Relaxed crystal structures

CaMg2P2 (P-3m1), relaxed in r2SCAN+rVV10:
{"group": "P-3m1", "cell": {"a": 4.218, "c": 6.916}, "sites": [["Ca", "1a", 0, 0, 0], ["Mg", "2d", "1/3", "2/3", 0.3652], ["P", "2d", "1/3", "2/3", 0.747]]}

SrMg2P2 (P-3m1), relaxed in r2SCAN+rVV10:
{"group": "P-3m1", "cell": {"a": 4.284, "c": 7.225}, "sites": [["Sr", "1a", 0, 0, 0], ["Mg", "2d", "1/3", "2/3", 0.3713], ["P", "2d", "1/3", "2/3", 0.7348]]}

CaZn2N2 (P-3m1), relaxed in r2SCAN+rVV10:
{"group": "P-3m1", "cell": {"a": 3.433, "c": 5.955}, "sites": [["Ca", "1a", 0, 0, 0], ["Zn", "2d", "1/3", "2/3", 0.3616], ["N", "2d", "1/3", "2/3", 0.7395]]}

CaZn2P2 (P-3m1), relaxed in r2SCAN+rVV10:
{"group": "P-3m1", "cell": {"a": 3.999, "c": 6.779}, "sites": [["Ca", "1a", 0, 0, 0], ["Zn", "2d", "1/3", "2/3", 0.367], ["P", "2d", "1/3", "2/3", 0.7375]]}

SrZn2P2 (P-3m1), relaxed in r2SCAN+rVV10:
{"group": "P-3m1", "cell": {"a": 4.067, "c": 7.065}, "sites": [["Sr", "1a", 0, 0, 0], ["Zn", "2d", "1/3", "2/3", 0.3707], ["P", "2d", "1/3", "2/3", 0.7251]]}
